Relaxed structures from a DFT study of Ir on Si's site in GeSi3 (P-4m2)

They can include metastable forms and reference structures, such as a clean host or a free molecule. Learned potentials proposed many of the starting structures, and made any amorphous part.

A periodic cell (Ge12IrSi35, charge -1), relaxed in r2SCAN:
48
Lattice="-3.8855 -7.7711 -5.4926 3.8855 -7.7711 5.4926 -7.7711 3.8855 5.4926" pbc="T T T"
Ge -3.912 -7.747 -5.456
Si -5.982 -5.82 -2.735
Si -1.928 -7.618 -1.533
Si -1.955 -4.047 -1.522
Si -1.949 -11.641 -1.4
Si -5.834 -7.768 -1.416
Si -5.853 -3.873 -1.397
Ge -3.849 -7.747 -0.056
Ge -0.025 -11.674 0.036
Ge -7.753 -7.776 0.025
Ge -3.854 -3.905 -0.048
Ge -7.758 -3.847 0.068
Si -3.898 -9.689 1.384
Si -0.03 -9.703 1.378
Si -7.734 -5.831 1.42
Si -3.887 -5.831 1.392
Si -0.002 -5.835 1.382
Si -3.79 -1.955 1.369
Si 0.036 -1.955 1.365
Si -0.141 -13.596 1.538
Si -7.635 -1.942 1.568
Ir -9.721 -1.939 2.53
Si 1.902 -9.753 2.735
Si -1.961 -9.71 2.736
Si -9.691 -5.793 2.723
Si -1.94 -5.831 2.738
Si 1.928 -5.829 2.743
Si -1.886 -1.939 2.726
Si -5.82 -9.706 2.771
Si -5.802 -5.842 2.783
Si -5.658 -1.949 2.756
Si -5.831 -11.631 4.147
Si -5.824 -7.786 4.148
Si -1.958 -7.775 4.086
Si 1.927 -7.784 4.097
Si -5.797 -3.885 4.103
Si -1.942 -3.883 4.072
Si -5.804 -0.008 4.101
Ge -7.804 -3.876 5.434
Ge -7.805 -0.021 5.433
Ge -0.018 -7.765 5.498
Ge -3.868 -3.893 5.517
Ge -0.017 -3.874 5.495
Ge -3.866 -7.801 5.56
Si -3.912 -5.83 6.923
Si -0.101 -5.819 6.899
Si -3.883 -1.947 6.918
Si -1.994 -5.814 8.288

A periodic cell (Ge12IrSi35, charge -1, atomic moments summing to 1 μB), relaxed in r2SCAN:
48
Lattice="-3.8855 -7.7711 -5.4926 3.8855 -7.7711 5.4926 -7.7711 3.8855 5.4926" pbc="T T T"
Si -5.825 -5.835 -2.772
Si -1.953 -11.624 -1.422
Si -5.813 -7.756 -1.406
Si -1.932 -7.657 -1.396
Si -1.951 -4.016 -1.403
Si -5.815 -3.897 -1.416
Ge -3.887 -11.655 0.003
Ge -0.018 -11.662 -0.014
Ge -7.772 -7.76 -0.008
Ge -3.867 -7.776 0.011
Ge -0.012 -7.785 0.014
Ge -7.756 -3.869 -0.008
Ge -3.874 -3.872 0.009
Ge -0.018 -3.862 -0.002
Si 0.03 -13.591 1.43
Si -3.896 -9.725 1.418
Si 0.004 -9.743 1.403
Si -7.77 -5.813 1.397
Si -3.893 -5.822 1.407
Si 0.008 -5.82 1.395
Si -7.8 -1.943 1.437
Si -3.877 -1.928 1.427
Si 0.011 -1.915 1.408
Si -1.938 -9.721 2.745
Si -9.706 -5.758 2.747
Si -1.935 -5.813 2.738
Si 1.935 -5.825 2.745
Ir -9.719 -1.951 2.702
Si -5.829 -1.933 2.743
Si 1.935 -9.794 2.755
Si -5.837 -9.719 2.757
Si -5.832 -5.824 2.755
Si -1.927 -1.931 2.755
Si -5.831 -11.665 4.094
Si -5.831 -7.771 4.093
Si -1.933 -7.764 4.068
Si 1.948 -7.801 4.081
Si -5.842 -3.877 4.09
Si -1.946 -3.88 4.089
Si -5.843 0.005 4.086
Ge -3.869 -7.79 5.484
Ge 0.004 -7.777 5.492
Ge 3.882 -7.764 5.49
Ge -3.897 -3.891 5.498
Si -3.904 -5.849 6.891
Si -0.014 -5.834 6.894
Si -3.891 -1.938 6.893
Si -1.958 -5.83 8.234

A periodic cell (Ge12IrSi35, charge -3), relaxed in r2SCAN:
48
Lattice="-3.8855 -7.7711 -5.4926 3.8855 -7.7711 5.4926 -7.7711 3.8855 5.4926" pbc="T T T"
Si -5.844 -5.846 -2.818
Si -1.939 -9.585 -2.732
Si -1.974 -11.593 -1.452
Si -5.818 -7.746 -1.412
Si -1.91 -7.537 -1.426
Si -1.97 -4.117 -1.389
Si -5.806 -3.922 -1.446
Ge -0.062 -11.684 -0.022
Ge -3.843 -7.757 -0.012
Ge -0.031 -7.783 0.014
Ge -7.728 -3.864 -0.03
Ge -3.875 -3.858 0.016
Ge -0.051 -3.848 0.017
Si -0.012 -13.605 1.397
Si -0.008 -9.752 1.377
Si -3.912 -9.708 1.402
Si -7.776 -5.802 1.397
Si -3.907 -5.816 1.408
Si 0.012 -5.817 1.394
Si -7.792 -1.978 1.442
Si -3.876 -1.915 1.436
Si 0.022 -1.895 1.397
Ir -9.744 -1.927 2.616
Si -1.948 -9.733 2.727
Si -1.939 -5.816 2.734
Si -5.824 -1.922 2.722
Si -1.923 -1.919 2.747
Si 1.901 -9.854 2.762
Si -5.844 -9.726 2.755
Si -5.838 -5.831 2.766
Si 1.923 -5.826 2.751
Si 1.93 -7.838 4.046
Si -5.841 -11.669 4.102
Si -5.849 -7.781 4.108
Si -1.956 -7.772 4.059
Si -5.856 -3.864 4.082
Si -1.959 -3.876 4.082
Si -5.873 0 4.091
Ge -3.873 -7.823 5.492
Ge -0.01 -7.777 5.481
Ge 3.843 -7.749 5.466
Ge -3.917 -3.905 5.502
Ge -0.018 -3.877 5.491
Ge -3.901 0.02 5.484
Si -3.934 -5.871 6.894
Si -0.048 -5.834 6.89
Si -3.902 -1.939 6.888
Si -1.988 -5.83 8.233

A periodic cell (Ge12IrSi35, charge -2, atomic moments summing to 0.5 μB), relaxed in r2SCAN:
48
Lattice="-3.8855 -7.7711 -5.4926 3.8855 -7.7711 5.4926 -7.7711 3.8855 5.4926" pbc="T T T"
Si -5.932 -5.831 -2.771
Si -1.934 -7.576 -1.481
Si -1.965 -4.095 -1.484
Si -1.969 -11.612 -1.434
Si -5.831 -7.76 -1.415
Si -5.838 -3.892 -1.421
Ge -0.056 -11.675 0.003
Ge -7.772 -7.76 0.008
Ge -3.854 -7.759 -0.03
Ge -0.042 -7.768 -0.026
Ge -7.75 -3.851 0.023
Ge -3.862 -3.894 -0.027
Ge -0.05 -3.883 -0.037
Si -3.915 -9.705 1.393
Si -0.026 -9.723 1.373
Si -7.759 -5.814 1.409
Si -3.904 -5.827 1.4
Si 0.002 -5.824 1.382
Si -3.835 -1.944 1.39
Si 0.022 -1.932 1.372
Si -0.107 -13.59 1.463
Si -7.706 -1.943 1.498
Ir -9.742 -1.95 2.546
Si 1.896 -9.805 2.743
Si -1.962 -9.719 2.728
Si -1.942 -5.821 2.729
Si 1.922 -5.824 2.743
Si -9.71 -5.745 2.736
Si -5.738 -1.937 2.735
Si -1.91 -1.931 2.729
Si -5.839 -9.717 2.766
Si -5.825 -5.835 2.777
Si -5.842 -11.649 4.128
Si -5.844 -7.784 4.13
Si -1.958 -7.768 4.064
Si 1.925 -7.809 4.068
Si -5.832 -3.873 4.093
Si -1.955 -3.879 4.073
Si -5.837 -0.006 4.094
Ge -3.87 -7.804 5.517
Ge -0.018 -7.773 5.484
Ge 3.844 -7.747 5.502
Ge -3.897 -3.898 5.506
Ge -0.022 -3.88 5.489
Si -3.927 -5.848 6.906
Si -0.085 -5.828 6.892
Si -3.895 -1.942 6.899
Si -1.998 -5.822 8.261

A periodic cell (Ge12IrSi35, charge -2, atomic moments summing to 1.4 μB), relaxed in r2SCAN:
48
Lattice="-3.8855 -7.7711 -5.4926 3.8855 -7.7711 5.4926 -7.7711 3.8855 5.4926" pbc="T T T"
Si -5.804 -5.835 -2.796
Si -1.963 -9.682 -2.726
Si -1.961 -11.65 -1.427
Si -5.823 -7.751 -1.421
Si -1.945 -7.704 -1.44
Si -1.949 -3.951 -1.437
Si -5.825 -3.905 -1.429
Ge -0.023 -11.69 -0.011
Ge -3.869 -7.787 -0.011
Ge -0.036 -7.799 -0.003
Ge -7.765 -3.862 -0.003
Ge -3.873 -3.865 -0.013
Ge -0.033 -3.844 -0.008
Si 0.076 -13.616 1.43
Si -0.018 -9.752 1.399
Si -3.912 -9.728 1.407
Si -7.799 -5.812 1.403
Si -3.898 -5.823 1.378
Si 0.001 -5.819 1.361
Si -7.829 -1.942 1.443
Si -3.901 -1.931 1.42
Si -0.004 -1.906 1.412
Si -1.957 -9.725 2.739
Si -5.837 -5.825 2.739
Si -1.936 -5.814 2.714
Ir -9.711 -1.939 2.738
Si -5.85 -1.931 2.735
Si -1.949 -1.927 2.748
Si -5.847 -9.718 2.757
Si 1.899 -9.744 2.764
Si -5.847 -11.667 4.095
Si -5.839 -7.764 4.089
Si -1.95 -7.76 4.051
Si 1.913 -7.776 4.057
Si -5.858 -3.878 4.077
Si -1.955 -3.883 4.073
Si -5.859 0.008 4.079
Ge -3.877 -7.793 5.492
Ge -0.017 -7.774 5.487
Ge 3.849 -7.758 5.477
Ge -3.907 -3.895 5.489
Ge -0.012 -3.896 5.491
Ge -3.896 0.018 5.477
Si -3.933 -5.846 6.898
Si -0.024 -5.839 6.901
Si -3.892 -1.937 6.881
Si -1.973 -5.827 8.231
Si -5.841 -1.938 8.211

A periodic cell (Ge12IrSi35, charge -1), relaxed in r2SCAN:
48
Lattice="-3.8855 -7.7711 -5.4926 3.8855 -7.7711 5.4926 -7.7711 3.8855 5.4926" pbc="T T T"
Si -5.952 -5.832 -2.905
Si -5.847 -7.745 -1.476
Si -1.913 -7.748 -1.451
Si -5.843 -3.921 -1.477
Si -1.926 -11.669 -1.36
Si -1.918 -3.91 -1.447
Ge -3.884 -7.757 -0.065
Ge -3.884 -3.906 -0.063
Ge -7.753 -7.771 0
Ge -7.737 -3.892 -0.003
Ge 0.01 -15.422 0.097
Ge -0.012 -11.765 0.101
Si -3.911 -9.7 1.358
Si -0.022 -9.732 1.431
Si -7.748 -5.835 1.407
Si -3.89 -5.834 1.369
Si 0.012 -5.829 1.404
Si -3.831 -1.958 1.352
Si -7.622 -1.946 1.399
Si 0.045 -1.921 1.42
Ir 0.011 -13.599 1.619
Si -9.575 -1.939 2.616
Si -1.983 -9.71 2.728
Si -1.947 -5.827 2.724
Si -5.724 -1.949 2.74
Si -1.916 -1.944 2.719
Si -5.824 -9.713 2.755
Si 1.91 -9.703 2.782
Si -9.676 -5.836 2.768
Si -5.808 -5.844 2.759
Si 1.944 -5.825 2.761
Si -5.84 -11.639 4.13
Si -5.845 -7.79 4.129
Si -1.963 -7.768 4.066
Si 1.959 -7.752 4.137
Si -5.809 -3.892 4.086
Si -1.958 -3.881 4.064
Si -5.812 -0.004 4.084
Ge -3.878 -7.771 5.51
Ge -0.028 -7.76 5.481
Ge -7.767 -3.896 5.483
Ge -3.884 -3.889 5.51
Ge -0.031 -3.891 5.48
Ge -7.761 0.008 5.482
Si -3.938 -5.83 6.918
Si -0.154 -5.824 6.89
Si -3.887 -1.941 6.904
Si -2.029 -5.818 8.269

A periodic cell (Ge12IrSi35, charge -1, atomic moments summing to 1 μB), relaxed in r2SCAN:
48
Lattice="-3.8855 -7.7711 -5.4926 3.8855 -7.7711 5.4926 -7.7711 3.8855 5.4926" pbc="T T T"
Si -5.807 -5.825 -2.776
Si -1.965 -5.826 -2.766
Si -1.941 -9.684 -2.743
Si -1.944 -11.646 -1.427
Si -1.927 -7.758 -1.403
Si -5.836 -7.749 -1.405
Si -5.839 -3.905 -1.4
Si -1.937 -3.892 -1.406
Ge -7.77 -7.775 0.014
Ge -3.878 -7.77 -0.011
Ge 0.006 -7.806 0.01
Ge -7.774 -3.866 0.014
Ge -3.881 -3.873 -0.01
Ge -0.005 -3.851 0.005
Si -0.012 -9.785 1.41
Si -3.881 -9.715 1.387
Si -7.773 -5.82 1.403
Si -3.877 -5.821 1.39
Si 0.005 -5.831 1.395
Si -7.776 -1.93 1.434
Si -3.869 -1.943 1.409
Si 0.009 -1.866 1.405
Ir 0.006 -13.602 1.469
Si -5.819 -9.72 2.736
Si 1.931 -9.743 2.741
Si -5.816 -5.819 2.734
Si -1.937 -5.831 2.747
Si 1.932 -5.834 2.744
Si -5.813 -1.937 2.748
Si -1.95 -9.731 2.755
Si -1.927 -1.922 2.753
Si -5.818 -11.668 4.066
Si -5.826 -7.771 4.071
Si -1.935 -7.781 4.092
Si 1.946 -7.79 4.07
Si -5.823 -3.887 4.084
Si -1.929 -3.879 4.08
Si -5.827 0.006 4.087
Ge -7.763 -11.557 5.46
Ge -7.779 -7.866 5.467
Ge -3.888 -7.785 5.495
Ge 0.016 -7.778 5.493
Ge -3.879 -3.888 5.49
Ge 0.011 -3.896 5.492
Si -3.901 -5.838 6.887
Si 0.003 -5.84 6.899
Si -3.892 -1.955 6.901
Si -1.95 -5.844 8.214

A periodic cell (Ge12IrSi35, charge +1), relaxed in r2SCAN:
48
Lattice="-3.8855 -7.7711 -5.4926 3.8855 -7.7711 5.4926 -7.7711 3.8855 5.4926" pbc="T T T"
Si -5.777 -5.831 -2.776
Si -2.026 -5.829 -2.797
Si -1.965 -11.657 -1.406
Si -5.826 -7.781 -1.413
Si -1.985 -7.785 -1.415
Si -5.816 -3.878 -1.415
Si -1.983 -3.874 -1.415
Ge -3.903 -7.776 0.007
Ge -7.771 -3.901 -0.017
Ge -3.9 -3.884 0.007
Ir -0.019 -13.597 1.344
Si -3.898 -9.717 1.401
Si -0.011 -9.686 1.44
Si -7.78 -5.834 1.389
Si -3.893 -5.831 1.398
Si -0.015 -5.826 1.407
Si -0.026 -1.965 1.429
Si -7.808 -1.944 1.371
Si -3.917 -1.939 1.396
Si -5.849 -9.713 2.733
Si -9.72 -5.825 2.732
Si -5.84 -5.818 2.737
Si -1.956 -5.825 2.749
Si -5.863 -1.943 2.737
Si -1.976 -1.946 2.746
Si -1.962 -9.705 2.752
Si -5.821 -11.65 4.073
Si -5.824 -7.773 4.074
Si -1.957 -7.766 4.092
Si 1.917 -7.761 4.094
Si -5.841 -3.883 4.078
Si -1.961 -3.884 4.087
Si -5.839 -0.001 4.07
Ge -3.899 -7.767 5.49
Ge -0.019 -7.772 5.493
Ge -7.775 -7.718 5.481
Ge -7.793 -3.87 5.459
Ge -3.903 -3.886 5.488
Ge -0.017 -3.877 5.487
Ge -7.788 -0.012 5.454
Ge -3.9 0.005 5.477
Ge -7.776 3.846 5.478
Si -3.887 -5.826 6.884
Si 0.014 -5.822 6.874
Si -3.899 -1.943 6.876
Si -5.821 -5.827 8.237
Si -1.939 -5.833 8.23
Si -5.834 -1.938 8.229

A periodic cell (Ge12IrSi35, charge -3), relaxed in r2SCAN:
48
Lattice="-3.8855 -7.7711 -5.4926 3.8855 -7.7711 5.4926 -7.7711 3.8855 5.4926" pbc="T T T"
Si -5.843 -5.821 -2.792
Si -1.927 -9.673 -2.712
Si -1.919 -11.649 -1.42
Si -5.841 -7.724 -1.417
Si -1.888 -7.724 -1.406
Si -5.857 -3.928 -1.407
Si -1.902 -3.913 -1.396
Ge -0.015 -11.859 0.012
Ge -7.749 -7.769 0.028
Ge -3.865 -7.761 -0.037
Ge 0.021 -7.827 0.039
Ge -3.872 -3.88 -0.028
Ge -7.765 -3.849 0.035
Ge 0.008 -3.823 0.039
Si -0.006 -9.832 1.396
Si -3.88 -9.712 1.367
Si -7.76 -5.81 1.422
Si -3.869 -5.822 1.387
Si 0.021 -5.83 1.392
Si -3.834 -1.946 1.403
Si 0.048 -1.818 1.401
Si -7.73 -1.918 1.463
Ir 0.031 -13.604 1.591
Si -5.803 -9.721 2.737
Si -1.949 -9.746 2.743
Si -1.925 -5.837 2.745
Si -9.661 -1.924 2.738
Si -1.895 -1.911 2.747
Si 1.919 -9.757 2.756
Si -5.796 -5.825 2.751
Si 1.933 -5.84 2.752
Si -5.768 -1.933 2.752
Si -5.824 -11.664 4.079
Si -5.842 -7.779 4.089
Si -1.93 -7.795 4.086
Si 1.978 -7.798 4.069
Si -5.807 -3.885 4.093
Si -1.918 -3.874 4.077
Si -5.814 0.01 4.101
Ge -7.753 -11.45 5.489
Ge -3.882 -7.789 5.502
Ge 0.031 -7.775 5.483
Ge -3.868 -3.894 5.506
Ge 0.021 -3.915 5.494
Si -0.024 -5.854 6.914
Si -3.906 -5.846 6.906
Si -3.887 -1.954 6.911
Si -1.958 -5.842 8.223

A periodic cell (Ge12IrSi35, charge -2, atomic moments summing to 0.5 μB), relaxed in r2SCAN:
48
Lattice="-3.8855 -7.7711 -5.4926 3.8855 -7.7711 5.4926 -7.7711 3.8855 5.4926" pbc="T T T"
Si -5.916 -5.842 -2.854
Si -5.851 -7.745 -1.454
Si -5.855 -3.934 -1.457
Si -1.924 -11.666 -1.402
Si -1.901 -7.746 -1.443
Si -1.912 -3.918 -1.437
Ge -3.877 -7.764 -0.066
Ge -3.882 -3.901 -0.062
Ge 0.01 -15.375 0.046
Ge -0.013 -11.83 0.048
Ge -7.756 -7.781 0.006
Ge -7.755 -3.876 0
Si -3.897 -9.712 1.348
Si -0.014 -9.794 1.401
Si -7.758 -5.828 1.399
Si -3.885 -5.834 1.363
Si 0.013 -5.837 1.383
Si -3.836 -1.961 1.364
Si -7.672 -1.939 1.414
Si 0.042 -1.874 1.396
Ir 0.016 -13.605 1.618
Si -5.816 -9.722 2.73
Si -1.968 -9.736 2.721
Si -5.807 -5.841 2.741
Si -1.94 -5.84 2.719
Si 1.933 -5.839 2.746
Si -9.607 -1.943 2.666
Si -5.747 -1.948 2.734
Si -1.909 -1.934 2.719
Si 1.911 -9.732 2.759
Si -9.69 -5.823 2.76
Si -5.84 -11.652 4.093
Si -5.849 -7.789 4.094
Si -1.949 -7.789 4.061
Si 1.965 -7.778 4.097
Si -5.815 -3.895 4.079
Si -1.941 -3.885 4.054
Si -5.816 -0.002 4.08
Ge -3.883 -7.785 5.489
Ge -0.005 -7.775 5.471
Ge -7.765 -3.93 5.499
Ge -3.878 -3.898 5.493
Ge -0.01 -3.908 5.472
Ge -7.765 0.028 5.492
Si -3.929 -5.844 6.898
Si -0.1 -5.844 6.888
Si -3.893 -1.957 6.897
Si -2.003 -5.831 8.235

A periodic cell (Ge12IrSi35, atomic moments summing to 0.5 μB), relaxed in r2SCAN:
48
Lattice="-3.8855 -7.7711 -5.4926 3.8855 -7.7711 5.4926 -7.7711 3.8855 5.4926" pbc="T T T"
Ge -3.865 -7.726 -5.455
Si -5.866 -5.827 -2.832
Si -1.933 -11.66 -1.378
Si -5.829 -7.757 -1.443
Si -1.945 -7.765 -1.433
Si -5.822 -3.903 -1.44
Si -1.947 -3.898 -1.436
Ge 0.008 -11.689 0.045
Ge -7.758 -7.77 0
Ge -3.887 -7.765 -0.028
Ge -7.747 -3.893 -0.002
Ge -3.882 -3.894 -0.027
Si -3.897 -9.705 1.384
Si -0.015 -9.715 1.444
Si -7.756 -5.833 1.404
Si -3.881 -5.831 1.387
Si 0.01 -5.83 1.406
Si -3.861 -1.953 1.381
Si -7.709 -1.946 1.402
Si 0.018 -1.938 1.427
Ir -0.007 -13.6 1.476
Si -9.69 -1.946 2.648
Si -5.829 -9.715 2.748
Si -5.813 -5.834 2.749
Si -1.94 -5.827 2.739
Si -5.78 -1.948 2.745
Si -1.934 -1.941 2.739
Si -1.969 -9.709 2.75
Si 1.931 -9.71 2.768
Si -9.691 -5.829 2.753
Si 1.949 -5.825 2.755
Si -5.818 -11.651 4.098
Si -5.821 -7.781 4.104
Si -1.947 -7.766 4.087
Si 1.951 -7.76 4.119
Si -5.816 -3.892 4.084
Si -1.947 -3.883 4.078
Si -5.814 -0.002 4.079
Ge -3.878 -7.774 5.508
Ge -0.008 -7.77 5.495
Ge -7.774 -3.89 5.472
Ge -3.882 -3.888 5.501
Ge -0.013 -3.884 5.491
Ge -7.769 0.001 5.466
Si -3.915 -5.829 6.903
Si -0.067 -5.826 6.889
Si -3.886 -1.945 6.897
Si -1.985 -5.828 8.246

A periodic cell (Ge24IrSi71, charge -1), relaxed in r2SCAN:
96
Lattice="7.7711 0 -10.9852 3.8855 11.6566 -5.4926 7.7711 3.8855 10.9852" pbc="T T T"
Si 9.706 5.813 -13.697
Si 9.744 9.721 -13.723
Si 13.625 11.829 -12.526
Si 9.71 7.774 -12.38
Si 9.706 11.669 -12.386
Ge 11.705 11.676 -11.053
Ge 11.665 7.77 -10.996
Ge 7.76 0.053 -10.936
Si 7.757 5.822 -9.589
Si 11.639 5.815 -9.6
Si 7.76 9.718 -9.571
Si 11.665 9.731 -9.617
Si 15.552 13.598 -9.609
Si 7.623 1.977 -9.443
Ir 9.717 1.947 -8.485
Si 9.701 5.77 -8.257
Si 9.726 9.697 -8.259
Si 13.607 9.714 -8.268
Si 5.822 5.825 -8.231
Si 5.824 9.734 -8.208
Si 9.69 3.713 -7.029
Si 5.8 3.883 -6.884
Si 9.712 7.735 -6.918
Si 5.824 7.772 -6.89
Si 13.598 7.772 -6.914
Si 9.727 11.646 -6.914
Si 13.616 11.652 -6.92
Si 5.829 11.679 -6.846
Ge 11.614 3.854 -5.563
Ge 3.881 0.002 -5.485
Ge 7.794 3.863 -5.545
Ge 3.883 7.777 -5.48
Ge 7.777 7.763 -5.5
Ge 11.654 7.759 -5.513
Ge 7.807 11.679 -5.478
Ge 11.678 11.65 -5.518
Ge 15.548 11.652 -5.492
Si 3.88 1.946 -4.081
Si 7.766 1.935 -4.119
Si 3.871 5.832 -4.071
Si 7.77 5.806 -4.118
Si 11.652 5.799 -4.132
Si 3.904 9.731 -4.092
Si 7.782 9.715 -4.109
Si 11.657 9.708 -4.112
Si 15.544 9.708 -4.081
Si 11.763 13.592 -4.115
Si 15.594 13.6 -4.095
Si 5.837 1.94 -2.755
Si 9.715 1.938 -2.778
Si 5.833 5.836 -2.754
Si 9.716 5.821 -2.778
Si 13.585 5.821 -2.764
Si 9.72 9.72 -2.762
Si 13.591 9.714 -2.754
Si 5.847 9.768 -2.76
Si 9.876 13.591 -2.753
Si 13.668 13.601 -2.755
Si 1.942 1.946 -2.725
Si 1.933 3.867 -1.353
Si 5.826 3.883 -1.403
Si 9.718 3.879 -1.434
Si 13.602 3.892 -1.399
Si 5.833 7.799 -1.421
Si 9.71 7.769 -1.433
Si 13.582 7.765 -1.419
Si 9.745 11.658 -1.404
Si 13.602 11.659 -1.409
Ge 7.753 11.677 -0.061
Ge 3.895 3.833 0.038
Ge 7.784 3.882 -0.017
Ge 11.646 3.886 -0.01
Ge 15.502 7.744 0.024
Ge 7.772 7.774 -0.017
Ge 11.637 7.769 -0.014
Ge 11.671 11.65 0.015
Ge 15.533 11.659 0.008
Si 7.718 5.827 1.387
Si 11.547 5.828 1.389
Si 7.772 9.732 1.365
Si 11.657 9.703 1.407
Si 11.662 13.604 1.413
Si 4.033 1.907 1.527
Si 5.795 5.819 2.742
Si 9.638 5.833 2.74
Si 9.704 9.72 2.733
Si 9.711 13.604 2.745
Si 13.434 5.836 2.752
Si 5.837 3.87 4.083
Si 9.713 3.887 4.085
Si 9.699 7.778 4.084
Si 9.718 11.658 4.088
Ge 7.773 3.889 5.497
Ge 7.763 7.771 5.493
Ge 11.635 7.781 5.506
Si 7.775 5.829 6.904

A periodic cell (Ge24IrSi71, charge +1), relaxed in r2SCAN:
96
Lattice="7.7711 0 -10.9852 3.8855 11.6566 -5.4926 7.7711 3.8855 10.9852" pbc="T T T"
Si 9.713 7.77 -12.395
Si 9.711 11.651 -12.392
Si 13.606 11.682 -12.413
Ge 7.781 3.892 -10.99
Ge 11.654 7.773 -10.993
Ge 11.652 11.672 -10.996
Si 7.797 1.947 -9.562
Si 7.765 5.832 -9.59
Si 11.663 5.83 -9.585
Si 7.768 9.71 -9.59
Si 11.664 9.715 -9.588
Si 15.547 13.602 -9.576
Si 9.712 5.828 -8.263
Si 9.708 9.713 -8.25
Si 5.831 1.943 -8.224
Ir 9.712 1.945 -8.242
Si 13.599 9.717 -8.242
Si 13.603 13.599 -8.238
Si 5.824 3.89 -6.898
Si 9.716 3.859 -6.921
Si 5.825 7.771 -6.901
Si 9.718 7.767 -6.894
Si 13.603 7.769 -6.904
Si 5.828 11.656 -6.905
Si 9.721 11.658 -6.896
Si 13.6 11.657 -6.898
Ge 7.764 3.874 -5.498
Ge 11.667 3.873 -5.501
Ge 7.768 7.765 -5.504
Ge 11.662 7.77 -5.501
Ge 7.759 11.643 -5.493
Ge 11.659 11.648 -5.491
Ge 3.899 11.652 -5.49
Ge 15.541 11.654 -5.496
Si 3.882 1.943 -4.099
Si 7.775 1.942 -4.086
Si 3.884 5.829 -4.097
Si 7.775 5.831 -4.092
Si 11.65 5.831 -4.097
Si 3.881 9.708 -4.094
Si 7.778 9.703 -4.092
Si 11.662 9.704 -4.087
Si 15.545 9.712 -4.095
Si 11.653 13.596 -4.104
Si 15.535 13.591 -4.091
Si 5.822 1.941 -2.751
Si 5.819 5.823 -2.75
Si 9.714 5.822 -2.75
Si 13.604 5.82 -2.758
Si 5.829 9.715 -2.767
Si 17.481 13.598 -2.751
Si 9.718 9.71 -2.75
Si 13.609 9.71 -2.746
Si 9.714 13.598 -2.737
Si 13.591 13.601 -2.746
Si 1.943 3.885 -1.413
Si 5.832 3.878 -1.399
Si 9.718 3.884 -1.404
Si 13.595 3.892 -1.401
Si 5.832 7.771 -1.401
Si 9.718 7.768 -1.411
Si 13.59 7.758 -1.41
Si 9.719 11.652 -1.408
Si 13.596 11.656 -1.411
Ge 3.87 3.889 0.003
Ge 7.774 3.888 -0.001
Ge 11.658 3.879 0.005
Ge 7.777 7.771 -0.008
Ge 11.658 7.771 -0.001
Ge 7.784 11.67 -0.003
Ge 11.66 11.654 -0.002
Ge 15.54 11.658 -0.012
Si 3.86 1.935 1.423
Si 7.781 5.831 1.399
Si 11.663 5.826 1.392
Si 7.764 9.707 1.397
Si 11.657 9.714 1.4
Si 11.658 13.595 1.398
Si 5.836 5.829 2.74
Si 9.724 5.83 2.747
Si 9.714 9.718 2.736
Si 13.599 9.714 2.743
Si 13.6 13.596 2.741
Si 9.726 13.601 2.751
Si 5.835 3.888 4.083
Si 9.711 3.886 4.086
Si 9.708 7.774 4.082
Si 9.71 11.655 4.084
Ge 7.773 3.882 5.493
Ge 11.654 3.885 5.49
Ge 7.77 7.771 5.489
Ge 11.65 7.773 5.487
Ge 11.653 11.654 5.483
Si 7.774 5.827 6.887
Si 9.713 5.828 8.233
Si 9.715 9.716 8.233

A periodic cell (Ge24IrSi71, atomic moments summing to 0.5 μB), relaxed in r2SCAN:
96
Lattice="7.7711 0 -10.9852 3.8855 11.6566 -5.4926 7.7711 3.8855 10.9852" pbc="T T T"
Si 9.709 5.823 -13.719
Si 9.73 9.717 -13.729
Si 13.616 11.756 -12.461
Si 9.71 7.772 -12.388
Si 9.708 11.661 -12.39
Ge 7.775 0.023 -10.96
Ge 11.658 7.77 -10.994
Ge 11.677 11.669 -11.023
Si 7.76 5.832 -9.59
Si 11.65 5.819 -9.593
Si 7.765 9.716 -9.583
Si 11.662 9.719 -9.599
Si 15.549 13.6 -9.59
Si 7.714 1.965 -9.507
Ir 9.723 1.949 -8.357
Si 9.705 5.795 -8.259
Si 9.715 9.701 -8.253
Si 13.602 9.713 -8.253
Si 13.602 13.596 -8.252
Si 5.827 9.724 -8.228
Si 9.688 3.791 -6.963
Si 5.81 3.889 -6.89
Si 9.713 7.747 -6.906
Si 5.826 7.774 -6.897
Si 13.599 7.768 -6.908
Si 9.727 11.649 -6.908
Si 5.829 11.667 -6.877
Si 13.609 11.653 -6.909
Ge 7.77 3.874 -5.511
Ge 11.636 3.862 -5.532
Ge 7.771 7.764 -5.5
Ge 11.656 7.763 -5.507
Ge 7.786 11.652 -5.493
Ge 11.669 11.65 -5.505
Ge 15.545 11.653 -5.494
Si 3.881 1.945 -4.091
Si 7.771 1.936 -4.103
Si 3.877 5.833 -4.084
Si 7.768 5.821 -4.099
Si 11.649 5.814 -4.114
Si 3.895 9.72 -4.092
Si 7.779 9.707 -4.098
Si 11.661 9.706 -4.101
Si 15.543 9.709 -4.09
Si 11.709 13.593 -4.105
Si 15.567 13.596 -4.092
Si 5.829 1.939 -2.754
Si 9.714 5.821 -2.763
Si 13.593 5.821 -2.76
Si 5.838 9.744 -2.758
Si 9.721 9.712 -2.757
Si 13.631 13.601 -2.751
Si 1.941 1.943 -2.741
Si 5.823 5.834 -2.748
Si 13.601 9.71 -2.75
Si 9.79 13.591 -2.749
Si 1.934 3.876 -1.387
Si 5.831 3.881 -1.402
Si 9.718 3.882 -1.418
Si 13.597 3.895 -1.398
Si 5.833 7.787 -1.407
Si 9.715 7.767 -1.42
Si 13.585 7.761 -1.412
Si 9.732 11.652 -1.409
Si 13.598 11.657 -1.411
Ge 3.879 3.863 0.013
Ge 7.78 3.882 -0.008
Ge 11.651 3.884 0
Ge 7.776 7.77 -0.009
Ge 11.646 7.768 -0.004
Ge 15.527 7.765 0.01
Ge 7.772 11.671 -0.029
Ge 11.664 11.651 0.005
Ge 15.535 11.661 -0.004
Si 7.748 5.825 1.393
Si 11.607 5.827 1.396
Si 7.768 9.719 1.383
Si 11.656 9.708 1.403
Si 11.661 13.6 1.402
Si 3.954 1.915 1.453
Si 5.814 5.822 2.741
Si 9.679 5.831 2.744
Si 9.709 9.719 2.736
Si 13.595 9.715 2.749
Si 9.721 13.605 2.748
Si 13.524 5.835 2.756
Si 5.831 3.876 4.081
Si 9.71 3.886 4.085
Si 9.704 7.776 4.083
Si 9.714 11.658 4.085
Ge 7.769 3.886 5.492
Ge 11.652 3.888 5.492
Ge 7.766 7.77 5.489
Ge 11.641 7.779 5.497
Ge 11.655 11.66 5.492
Si 7.772 5.828 6.894
